Relaxed structures from a DFT study of F on O's site in a stack of amorphous SiO2 between W(110) electrodes with 1.8 more O per nm²

They can include metastable forms and reference structures, such as a clean host or a free molecule. Learned potentials proposed many of the starting structures, and made any amorphous part.

A periodic cell (FO87Si42W80), relaxed in r2SCAN:
210
Lattice="10.3903 0 0 -0.9665 10.9352 0 -0.2517 0.1854 28.5245" pbc="T T T"
W 4.746 1.239 0.026
W 7.143 3.418 0.017
W 1.372 10.193 0.004
W 9.169 10.776 0.039
W 9.837 2.645 0.072
W 1.874 4.68 0.083
W 7 6.118 0.107
W 1.551 7.51 0.059
W 9.426 8.035 0.087
W 4.074 9.548 0.076
W 3.532 0.325 2.201
W 0.903 0.962 2.218
W 8.62 1.666 2.186
W 5.97 2.383 2.221
W 3.326 3.033 2.215
W 0.652 3.687 2.221
W 8.402 4.388 2.22
W 5.71 5.088 2.211
W 3.078 5.776 2.213
W 0.424 6.423 2.232
W 8.159 7.109 2.205
W 5.486 7.834 2.23
W 2.837 8.522 2.222
W 0.185 9.174 2.236
W 7.901 9.858 2.193
W 5.247 10.577 2.251
W 9.595 5.432 4.433
W 4.268 6.807 4.448
W 6.699 8.847 4.441
W 7.411 0.657 4.469
W 4.758 1.334 4.474
W 2.111 2.008 4.454
W 9.834 2.687 4.476
W 7.173 3.379 4.451
W 4.504 4.07 4.471
W 1.863 4.742 4.459
W 6.934 6.105 4.46
W 1.629 7.476 4.461
W 9.361 8.172 4.455
W 4.022 9.554 4.473
W 1.379 10.219 4.466
W 9.114 10.902 4.453
W 3.559 0.302 6.736
W 0.89 0.983 6.724
W 8.627 1.69 6.721
W 3.315 3.044 6.722
W 0.647 3.72 6.665
W 8.377 4.4 6.702
W 5.721 5.092 6.684
W 3.042 5.777 6.735
W 0.413 6.441 6.697
W 8.15 7.158 6.658
W 5.462 7.834 6.657
W 2.821 8.511 6.693
W 0.198 9.156 6.703
W 7.928 9.913 6.675
W 5.243 10.58 6.736
W 5.958 2.366 6.762
W 4.242 6.89 8.747
W 2.002 2.015 8.839
W 9.63 5.408 8.792
W 6.95 6.163 8.84
W 6.706 8.824 8.803
W 9.789 2.721 8.941
W 7.171 3.423 8.853
W 1.84 4.754 8.894
W 9.366 8.172 8.875
W 4.095 9.511 8.942
W 1.455 10.142 8.877
W 9.132 10.816 8.871
W 7.388 0.641 9.049
W 4.741 1.36 9.055
W 4.448 4.03 9.061
W 1.62 7.504 9.191
O 3.004 0.71 10.065
O 6.194 4.652 10.312
O 0.43 1.525 10.397
O 8.235 2.54 10.491
O 3.13 4.795 10.643
O 4.516 2.716 10.806
Si 7.571 7.839 10.925
Si 6.075 9.927 10.927
O 1.433 7.442 11.159
O 9.207 7.57 11.287
O 4.424 9.724 11.422
Si 6.897 5.613 11.496
Si 3.424 3.562 11.679
Si 0.742 1.938 11.96
Si 8.384 3.062 12.04
O 6.935 8.94 12.027
O 2.105 2.754 12.102
O 7.983 4.619 12.207
Si 0.187 7.588 12.157
O 9.914 2.851 12.498
O 5.7 6.014 12.528
O 0.843 0.649 12.914
O 0.101 9.005 12.919
Si 3.832 10.089 12.878
O 2.271 10.436 12.903
O 7.44 2.202 13.016
O 3.949 4.15 13.107
O 5.531 0.478 13.416
O 0.256 6.507 13.416
Si 0.762 10.355 13.433
Si 4.93 5.27 13.717
O 4.177 8.883 13.904
Si 6.79 1.194 14.061
O 6.019 4.551 14.643
O 6.891 11.025 14.605
O 4.203 6.343 14.686
Si 0.684 6.872 14.934
O 2.049 7.743 14.917
Si 3.643 7.816 14.953
O 0.695 10.318 15.066
O 6.271 2.008 15.373
O -0.368 7.868 15.654
Si 6.316 3.555 15.835
O 0.898 5.613 15.925
Si 8.573 0.12 16.039
Si -0.158 9.406 16.092
O 8.74 9.967 16.233
O 9.147 1.584 16.327
O 7.837 3.914 16.287
O 4.067 8.368 16.448
O 5.208 3.706 17.007
Si 8.891 2.975 17.072
O -0.029 3.577 17.222
O 6.517 10.728 17.195
O 2.575 4.163 17.3
Si 1.064 4.75 17.269
O 0.582 9.479 17.533
Si 3.913 3.556 17.952
Si 4.013 8.781 17.966
O 3.662 1.977 18.243
F 5.181 6.325 18.157
O 4.104 10.614 18.209
O 8.166 2.745 18.506
Si 5.808 10.368 18.536
O 0.745 5.524 18.67
O 2.673 8.398 18.736
O 5.478 8.779 18.688
Si 1.296 9.299 18.947
Si 4.062 0.731 19.144
O 4.284 4.292 19.355
O 6.862 4.924 19.549
Si 5.357 5.498 19.51
O 1.829 10.751 19.466
O 7.288 0.197 19.82
Si 7.874 3.677 19.798
O 0.336 8.649 20.03
O 9.285 4.28 20.25
Si 0.338 5.01 20.17
O 4.987 1.156 20.382
O 1.472 3.96 20.664
O 4.988 6.483 20.707
O 7.147 2.674 20.843
Si 6.532 1.188 20.897
O 0.237 6.28 21.141
Si 0.225 7.855 21.453
O 4.098 8.701 21.926
Si 5.094 7.406 22.046
O 9.231 8.3 22.133
O 2.867 2.217 22.23
Si 1.967 3.566 22.166
O 6.656 7.77 22.222
O 1.521 8.169 22.343
O 6.717 0.573 22.354
O 2.364 10.629 22.519
O 2.846 4.788 22.706
O 9.209 1.36 22.813
Si 2.766 9.094 22.81
O 0.627 3.321 23.048
Si 7.912 8.355 23.071
Si 2.815 1.001 23.331
O 4.577 6.602 23.318
Si 7.985 0.439 23.369
O 7.523 9.865 23.442
O 1.234 0.872 23.745
Si 0.04 1.97 23.72
Si 3.779 5.331 23.901
O 4.902 4.251 24.323
O 8.242 7.577 24.433
O 3.028 8.865 24.372
O 3.731 1.217 24.638
O 7.539 0.967 24.826
O 7.369 3.577 24.901
O 9.735 2.346 25.136
O 2.872 5.746 25.137
Si 6.081 4.417 25.418
Si 8.156 2.309 25.504
O 6.528 5.974 25.513
Si 7.881 6.824 25.817
Si 2.6 8.868 25.933
O 1.824 10.288 26.243
Si 3.381 1.02 26.275
O 1.621 7.602 26.295
O 1.942 1.857 26.398
O 9.094 5.911 26.353
Si 2.311 6.013 26.656
O 5.576 3.863 26.844
O 3.954 8.623 26.817
O 7.977 2.344 27.129
O 7.528 7.865 27.059
O 7.298 10.598 27.361
W 1.794 2.182 28.289
W 9.404 5.527 28.268
W 7.102 0.836 28.521
W 4.272 4.352 28.483
W 4.093 7.004 28.512
W 6.465 9.09 28.508

A periodic cell (FO87Si42W80), relaxed in r2SCAN:
210
Lattice="10.3903 0 0 -0.9665 10.9352 0 -0.2517 0.1854 28.5245" pbc="T T T"
W 4.745 1.233 0.038
W 7.137 3.412 0.016
W 1.375 10.185 0.005
W 9.169 10.767 0.037
W 9.835 2.639 0.067
W 1.871 4.672 0.089
W 7.003 6.113 0.098
W 1.552 7.501 0.06
W 9.428 8.027 0.086
W 4.078 9.537 0.078
W 3.533 0.309 2.205
W 0.903 0.947 2.218
W 8.619 1.653 2.182
W 5.97 2.371 2.221
W 3.326 3.019 2.217
W 0.65 3.673 2.22
W 8.402 4.375 2.216
W 5.71 5.077 2.205
W 3.08 5.761 2.212
W 0.425 6.408 2.231
W 8.16 7.094 2.201
W 5.489 7.821 2.228
W 2.839 8.506 2.221
W 0.186 9.159 2.236
W 7.904 9.843 2.19
W 5.25 10.563 2.252
W 7.176 3.362 4.448
W 9.597 5.415 4.432
W 4.271 6.788 4.445
W 6.703 8.826 4.439
W 7.414 0.638 4.466
W 4.762 1.316 4.472
W 2.112 1.991 4.451
W 9.836 2.669 4.473
W 4.508 4.052 4.469
W 1.866 4.724 4.458
W 6.938 6.087 4.458
W 1.632 7.457 4.459
W 9.363 8.153 4.453
W 4.025 9.534 4.47
W 1.381 10.2 4.463
W 9.114 10.884 4.45
W 3.562 0.278 6.726
W 0.893 0.96 6.717
W 8.631 1.668 6.717
W 3.32 3.022 6.718
W 0.652 3.701 6.662
W 8.38 4.379 6.7
W 5.727 5.07 6.681
W 3.046 5.755 6.732
W 0.417 6.417 6.697
W 8.153 7.135 6.661
W 5.468 7.81 6.655
W 2.826 8.486 6.689
W 0.201 9.132 6.701
W 7.93 9.89 6.673
W 5.251 10.553 6.729
W 5.964 2.341 6.761
W 4.252 6.856 8.745
W 2.004 1.987 8.822
W 9.635 5.385 8.792
W 6.952 6.139 8.845
W 6.71 8.801 8.807
W 9.792 2.696 8.928
W 7.183 3.399 8.853
W 1.855 4.727 8.896
W 9.375 8.148 8.874
W 4.097 9.487 8.928
W 1.458 10.112 8.87
W 9.136 10.789 8.867
W 4.753 1.309 9.033
W 4.467 4.024 9.042
W 7.395 0.612 9.056
W 1.628 7.473 9.195
O 2.996 0.684 10.048
O 6.219 4.607 10.345
O 0.432 1.492 10.369
O 8.242 2.499 10.492
O 4.537 2.635 10.723
O 3.154 4.729 10.657
Si 7.584 7.814 10.932
Si 6.07 9.89 10.937
O 1.439 7.392 11.158
O 9.216 7.549 11.32
Si 6.963 5.575 11.498
O 4.434 9.67 11.453
Si 3.459 3.454 11.634
Si 0.753 1.888 11.934
Si 8.427 3.068 12.023
O 6.941 8.912 12.033
O 2.132 2.677 12.08
O 8.163 4.657 12.111
Si 0.208 7.564 12.171
O 9.938 2.795 12.496
O 5.882 5.851 12.674
O 0.822 0.594 12.869
O 0.165 8.985 12.919
Si 3.848 10.132 12.885
O 2.288 10.477 12.886
O 7.405 2.365 13.05
O 4.101 3.938 13.044
O 5.556 0.554 13.307
Si 0.785 10.355 13.425
O 0.299 6.519 13.462
Si 4.846 5.198 13.693
Si 6.746 1.302 14.042
O 4.173 9.001 14.006
O 3.825 6.347 14.166
O 7.834 0.218 14.581
Si 3.587 7.774 14.833
O 5.577 4.722 15.041
Si 0.664 6.972 14.974
O 2.003 7.895 15.012
O 0.709 10.374 15.051
O 6.102 2.087 15.319
O -0.439 7.96 15.623
Si 8.512 0.17 16.039
Si 6.073 3.549 15.989
O 0.903 5.762 16.018
Si -0.156 9.486 16.088
O 8.772 10.117 16.223
O 4.262 7.86 16.333
O 8.992 1.658 16.381
O 7.603 3.949 16.378
Si 8.754 3.059 17.088
O -0.179 3.709 17.113
O 6.45 10.621 17.109
O 5.057 3.495 17.271
Si 0.953 4.822 17.314
O 2.462 4.216 17.39
O 0.624 9.487 17.51
Si 4.155 8.01 17.899
O 5.082 0.256 18.101
Si 3.697 3.52 18.148
F 4.851 6.472 18.326
Si 5.556 10.512 18.398
O 2.685 8.128 18.504
O 3.257 2.055 18.64
O 8.149 2.835 18.571
O 5.244 8.915 18.625
O 0.604 5.515 18.746
Si 1.417 9.156 18.857
Si 4.028 0.771 19.233
O 4.089 4.393 19.493
O 2.023 10.51 19.503
O 6.712 4.942 19.564
O 7.181 0.223 19.721
Si 5.225 5.474 19.737
Si 7.784 3.71 19.866
O 0.439 8.497 19.938
Si 0.241 5.013 20.258
O 9.14 4.382 20.379
O 4.904 1.17 20.535
O 1.362 3.935 20.717
O 4.964 6.566 20.829
Si 6.489 1.157 20.877
O 7.05 2.686 20.866
O 0.247 6.261 21.256
Si 0.254 7.859 21.425
O 4.104 8.79 21.991
O 9.245 8.337 22.064
Si 1.954 3.622 22.206
Si 5.096 7.516 22.171
O 6.803 0.526 22.31
O 2.855 2.28 22.281
O 6.66 7.853 22.301
O 1.527 8.22 22.328
O 2.883 4.858 22.648
O 2.325 10.686 22.552
O 9.233 1.469 22.83
Si 2.739 9.161 22.832
Si 7.982 8.413 23.078
O 0.664 3.417 23.168
Si 8.046 0.48 23.348
Si 2.805 1.058 23.37
O 4.557 6.685 23.412
O 7.668 9.934 23.458
O 1.229 0.933 23.793
Si 0.052 2.046 23.778
Si 3.764 5.368 23.906
O 4.906 4.301 24.306
O 8.314 7.607 24.426
O 2.988 8.9 24.389
O 3.738 1.249 24.669
O 7.548 0.981 24.802
O 7.362 3.586 24.896
O 2.806 5.703 25.125
O 9.728 2.378 25.192
Si 6.089 4.45 25.404
Si 8.14 2.317 25.509
O 6.564 6 25.475
Si 7.918 6.842 25.801
Si 2.578 8.881 25.951
Si 3.376 1.037 26.298
O 9.114 5.913 26.348
O 1.616 7.599 26.3
O 1.806 10.303 26.264
O 1.934 1.869 26.413
Si 2.315 6.01 26.665
O 5.581 3.899 26.829
O 3.945 8.63 26.813
O 7.549 7.87 27.048
O 7.952 2.334 27.133
O 7.297 10.591 27.36
W 1.793 2.177 28.305
W 9.407 5.519 28.263
W 7.098 0.827 28.519
W 4.273 4.344 28.473
W 4.093 6.996 28.504
W 6.468 9.081 28.503

A periodic cell (FO87Si42W80), relaxed in r2SCAN:
210
Lattice="10.3903 0 0 -0.9665 10.9352 0 -0.2517 0.1854 28.5245" pbc="T T T"
W 4.744 1.235 0.038
W 7.136 3.415 0.017
W 1.373 10.188 0.005
W 9.168 10.769 0.038
W 9.834 2.641 0.068
W 1.871 4.674 0.089
W 7.002 6.115 0.099
W 1.551 7.503 0.06
W 9.427 8.03 0.086
W 4.076 9.54 0.079
W 3.531 0.311 2.205
W 0.902 0.949 2.218
W 8.618 1.655 2.183
W 5.968 2.373 2.221
W 3.324 3.022 2.217
W 0.649 3.675 2.22
W 8.4 4.377 2.216
W 5.708 5.079 2.205
W 3.078 5.764 2.212
W 0.423 6.41 2.232
W 8.159 7.096 2.201
W 5.487 7.823 2.228
W 2.838 8.508 2.222
W 0.184 9.161 2.236
W 7.902 9.845 2.191
W 5.248 10.565 2.252
W 7.174 3.364 4.448
W 9.596 5.417 4.432
W 4.269 6.791 4.445
W 6.701 8.829 4.439
W 7.412 0.64 4.466
W 4.76 1.318 4.473
W 2.111 1.993 4.452
W 9.834 2.671 4.473
W 4.506 4.054 4.47
W 1.864 4.726 4.458
W 6.936 6.089 4.458
W 1.63 7.459 4.459
W 9.361 8.155 4.453
W 4.024 9.536 4.471
W 1.379 10.202 4.464
W 9.113 10.886 4.45
W 3.56 0.279 6.726
W 0.89 0.962 6.717
W 8.629 1.67 6.717
W 3.318 3.023 6.718
W 0.65 3.703 6.663
W 8.379 4.381 6.7
W 5.725 5.071 6.682
W 3.044 5.757 6.732
W 0.416 6.419 6.696
W 8.151 7.137 6.66
W 5.466 7.812 6.655
W 2.824 8.488 6.69
W 0.2 9.134 6.7
W 7.928 9.893 6.673
W 5.249 10.555 6.729
W 5.962 2.342 6.76
W 4.251 6.858 8.746
W 2.001 1.989 8.823
W 9.634 5.387 8.793
W 6.953 6.142 8.846
W 6.709 8.803 8.806
W 9.79 2.698 8.93
W 7.181 3.4 8.851
W 1.852 4.728 8.896
W 9.373 8.15 8.872
W 4.096 9.488 8.93
W 1.457 10.113 8.87
W 9.134 10.791 8.867
W 4.75 1.311 9.034
W 4.462 4.024 9.041
W 7.393 0.614 9.056
W 1.626 7.474 9.195
O 2.995 0.686 10.047
O 6.212 4.605 10.335
O 0.428 1.494 10.373
O 8.238 2.504 10.493
O 4.535 2.636 10.726
O 3.15 4.729 10.658
Si 7.583 7.812 10.928
Si 6.07 9.892 10.935
O 1.438 7.396 11.158
O 9.213 7.547 11.319
O 4.434 9.677 11.45
Si 6.945 5.575 11.493
Si 3.455 3.454 11.635
Si 0.746 1.893 11.937
Si 8.414 3.059 12.029
O 6.939 8.908 12.03
O 2.125 2.683 12.081
O 8.113 4.641 12.143
Si 0.205 7.566 12.169
O 9.931 2.805 12.494
O 5.829 5.883 12.631
O 0.819 0.601 12.878
O 0.157 8.988 12.915
Si 3.842 10.117 12.886
O 2.284 10.475 12.874
O 7.411 2.319 13.046
O 4.096 3.934 13.047
O 5.55 0.526 13.346
Si 0.784 10.355 13.421
O 0.292 6.518 13.456
Si 4.852 5.193 13.685
O 4.154 8.963 13.985
Si 6.753 1.274 14.058
O 3.835 6.312 14.233
O 7.837 0.187 14.597
Si 3.582 7.758 14.85
O 5.66 4.703 14.982
Si 0.65 6.958 14.974
O 1.998 7.866 15.029
O 0.726 10.363 15.048
O 6.132 2.074 15.336
O -0.444 7.957 15.62
Si 6.103 3.549 15.976
O 0.858 5.734 16.007
Si 8.523 0.156 16.051
Si -0.141 9.479 16.086
O 8.795 10.12 16.23
O 4.259 7.89 16.348
O 8.99 1.651 16.383
O 7.624 3.951 16.395
Si 8.761 3.045 17.105
O 6.481 10.596 17.136
O 5.057 3.523 17.234
O -0.164 3.676 17.152
Si 0.948 4.815 17.315
O 2.465 4.231 17.376
O 0.642 9.476 17.506
Si 4.157 8.018 17.915
O 5.106 0.272 18.096
Si 3.705 3.533 18.122
F 4.862 6.48 18.326
Si 5.569 10.514 18.414
O 2.688 8.122 18.525
O 3.27 2.064 18.609
O 8.142 2.816 18.582
O 0.606 5.524 18.742
O 5.239 8.922 18.651
Si 1.425 9.161 18.862
Si 4.04 0.785 19.217
O 4.097 4.395 19.473
O 2.038 10.52 19.487
O 6.718 4.941 19.561
O 7.184 0.227 19.741
Si 5.23 5.474 19.733
Si 7.786 3.707 19.869
O 0.44 8.521 19.948
Si 0.241 5.021 20.253
O 9.145 4.379 20.372
O 4.903 1.19 20.525
O 1.365 3.947 20.714
O 4.96 6.559 20.831
Si 6.485 1.168 20.886
O 7.052 2.694 20.88
O 0.236 6.272 21.247
Si 0.252 7.869 21.428
O 4.107 8.788 21.992
O 9.246 8.351 22.073
Si 1.949 3.622 22.203
Si 5.095 7.511 22.172
O 6.783 0.536 22.322
O 2.848 2.279 22.276
O 6.661 7.843 22.299
O 1.529 8.216 22.333
O 2.324 10.684 22.548
O 2.878 4.855 22.652
O 9.224 1.462 22.832
Si 2.741 9.16 22.833
Si 7.977 8.413 23.08
O 0.655 3.412 23.16
Si 8.032 0.48 23.354
Si 2.801 1.057 23.366
O 4.554 6.683 23.413
O 7.645 9.931 23.46
O 1.224 0.93 23.788
Si 0.046 2.042 23.774
Si 3.76 5.367 23.908
O 4.902 4.3 24.31
O 8.313 7.609 24.428
O 2.991 8.905 24.39
O 3.733 1.25 24.664
O 7.542 0.983 24.809
O 7.362 3.589 24.898
O 2.798 5.702 25.125
O 9.725 2.377 25.189
Si 6.087 4.451 25.405
Si 8.138 2.32 25.511
O 6.561 6.003 25.475
Si 7.915 6.844 25.801
Si 2.578 8.884 25.952
Si 3.374 1.039 26.295
O 9.11 5.914 26.348
O 1.615 7.603 26.299
O 1.804 10.305 26.263
O 1.932 1.871 26.411
Si 2.308 6.012 26.664
O 5.58 3.901 26.831
O 3.945 8.633 26.815
O 7.547 7.873 27.049
O 7.952 2.337 27.136
O 7.296 10.593 27.361
W 1.792 2.18 28.303
W 9.405 5.521 28.264
W 7.097 0.829 28.52
W 4.272 4.346 28.475
W 4.092 6.999 28.505
W 6.467 9.084 28.504

A periodic cell (FO87Si42W80, net moment 1 μB), relaxed in r2SCAN:
210
Lattice="10.3903 0 0 -0.9665 10.9352 0 -0.2517 0.1854 28.5245" pbc="T T T"
W 7.14 3.399 0.02
W 1.364 10.188 0.01
W 9.166 10.765 0.041
W 4.743 1.227 0.05
W 9.828 2.637 0.062
W 1.878 4.676 0.07
W 6.982 6.107 0.088
W 1.543 7.502 0.072
W 9.422 8.028 0.09
W 4.077 9.54 0.071
W 3.526 0.308 2.208
W 0.896 0.947 2.221
W 8.616 1.65 2.182
W 5.967 2.367 2.226
W 3.319 3.021 2.22
W 0.648 3.672 2.217
W 8.396 4.372 2.215
W 5.708 5.075 2.209
W 3.073 5.763 2.215
W 0.42 6.405 2.233
W 8.152 7.09 2.198
W 5.479 7.817 2.223
W 2.832 8.509 2.225
W 0.178 9.159 2.243
W 7.894 9.84 2.192
W 5.243 10.56 2.255
W 7.168 3.36 4.448
W 9.589 5.415 4.433
W 4.262 6.789 4.446
W 6.693 8.826 4.442
W 7.405 0.636 4.467
W 4.752 1.314 4.475
W 2.104 1.989 4.455
W 9.827 2.669 4.473
W 4.498 4.051 4.47
W 1.856 4.723 4.459
W 6.928 6.088 4.457
W 1.623 7.457 4.463
W 9.353 8.153 4.455
W 4.016 9.533 4.473
W 1.371 10.199 4.469
W 9.106 10.883 4.453
W 3.551 0.272 6.735
W 0.881 0.961 6.723
W 8.622 1.668 6.717
W 3.307 3.019 6.716
W 0.641 3.701 6.662
W 8.369 4.382 6.699
W 5.713 5.073 6.679
W 3.031 5.757 6.734
W 0.402 6.419 6.699
W 8.14 7.139 6.661
W 5.451 7.812 6.66
W 2.811 8.483 6.696
W 0.189 9.13 6.708
W 7.919 9.891 6.672
W 5.235 10.554 6.731
W 5.953 2.34 6.754
W 1.989 1.986 8.833
W 7.17 3.404 8.838
W 9.622 5.39 8.791
W 6.944 6.158 8.848
W 4.222 6.859 8.752
W 6.696 8.819 8.795
W 9.779 2.702 8.931
W 1.836 4.729 8.889
W 9.354 8.151 8.886
W 1.437 10.106 8.882
W 9.119 10.793 8.875
W 7.375 0.619 9.048
W 4.735 1.314 9.03
W 4.453 4.016 9.019
W 4.071 9.473 8.96
W 1.593 7.466 9.26
O 2.983 0.681 10.049
O 6.199 4.611 10.299
O 0.414 1.5 10.376
O 8.23 2.523 10.466
O 3.182 4.768 10.617
O 4.507 2.642 10.693
Si 7.542 7.855 10.93
Si 6.017 9.923 10.925
O 1.356 7.364 11.193
O 9.169 7.638 11.313
O 4.363 9.63 11.353
Si 6.909 5.596 11.471
Si 3.451 3.489 11.615
Si 0.727 1.931 11.946
O 2.071 2.791 12.015
Si 8.367 3.085 12.016
O 6.876 8.944 12.02
O 8.099 4.679 12.095
Si 0.134 7.627 12.225
O 9.876 2.801 12.489
O 5.759 5.937 12.548
O 0.887 0.678 12.911
O 0.187 9.092 12.861
Si 3.857 10.034 12.857
O 2.344 10.557 12.906
O 7.288 2.381 12.955
O 4.139 3.919 13.004
O 5.786 0.313 13.235
O 0.078 6.627 13.531
Si 0.839 10.416 13.455
Si 4.823 5.227 13.645
O 4.108 8.834 13.895
Si 6.647 1.379 14.034
O 3.7 6.25 14.135
O 7.817 0.647 14.847
Si 3.495 7.683 14.828
O 5.71 4.833 14.913
O 1.911 7.86 14.928
O 5.675 2.179 15.044
Si 0.537 7.024 15.054
O 0.79 10.396 15.069
Si 6.001 3.555 15.829
O -0.448 8.091 15.77
O 0.741 5.755 16.028
O 8.759 10.354 15.992
O 7.604 3.598 16.064
Si -0.209 9.662 16.12
Si 8.377 0.189 16.279
O 4.127 7.776 16.308
O -0.195 3.505 16.872
O 6.391 10.14 17.045
O 5.043 3.603 17.122
O 8.621 1.467 17.237
Si 8.664 3.074 17.164
Si 0.86 4.686 17.235
O 2.409 4.196 17.342
O 0.341 9.897 17.614
Si 3.789 7.758 17.904
O 5.177 0.3 18.028
Si 3.75 3.67 18.095
O 2.286 8.299 18.218
Si 5.444 10.211 18.335
O 8.093 3.703 18.519
F 6.13 6.168 18.475
O 4.853 8.745 18.637
O 3.434 2.196 18.669
O 0.408 5.268 18.682
Si 1.274 9.41 18.829
Si 4.161 0.856 19.177
O 4.207 4.628 19.325
O 2.078 10.663 19.467
O 6.217 10.743 19.662
Si 5.471 5.53 19.77
O 0.351 8.78 19.989
Si 7.885 3.72 20.106
Si 0.267 4.98 20.272
O 5.091 1.154 20.482
O 6.64 4.683 20.487
O 7.533 2.249 20.624
O 1.483 4.002 20.734
O 9.266 4.274 20.712
Si 6.672 0.897 20.757
O 4.961 6.684 20.755
O 0.329 6.371 21.057
Si 0.266 7.943 21.368
O 4.121 8.84 22.014
Si 5.124 7.565 22.098
O 9.275 8.301 22.116
Si 2.012 3.67 22.228
O 6.927 0.36 22.256
O 2.936 2.344 22.336
O 6.675 7.958 22.283
O 1.538 8.259 22.303
O 2.358 10.727 22.567
O 2.881 4.927 22.719
O 9.294 1.448 22.847
Si 2.747 9.189 22.811
Si 8 8.414 23.09
O 0.705 3.436 23.172
Si 8.114 0.44 23.343
Si 2.856 1.097 23.382
O 4.656 6.717 23.38
O 7.785 9.926 23.588
O 1.287 0.976 23.831
Si 0.091 2.068 23.777
Si 3.825 5.451 23.905
O 4.904 4.331 24.352
O 8.27 7.538 24.422
O 2.953 8.907 24.386
O 3.781 1.247 24.705
O 7.554 1.011 24.762
O 7.367 3.621 24.939
O 9.742 2.409 25.19
O 2.919 5.852 25.161
Si 6.076 4.449 25.448
Si 8.153 2.328 25.488
O 6.527 6 25.632
Si 7.906 6.842 25.818
Si 2.548 8.872 25.932
Si 3.385 1.029 26.305
O 1.55 7.62 26.316
O 1.805 10.3 26.302
O 1.942 1.866 26.427
O 9.105 5.915 26.376
Si 2.219 6.019 26.62
O 3.892 8.588 26.833
O 5.561 3.864 26.865
O 7.955 2.324 27.128
O 7.575 7.892 27.07
O 7.298 10.588 27.362
W 1.796 2.176 28.303
W 9.401 5.516 28.274
W 7.097 0.825 28.513
W 4.264 4.338 28.498
W 4.084 6.993 28.517
W 6.462 9.083 28.502
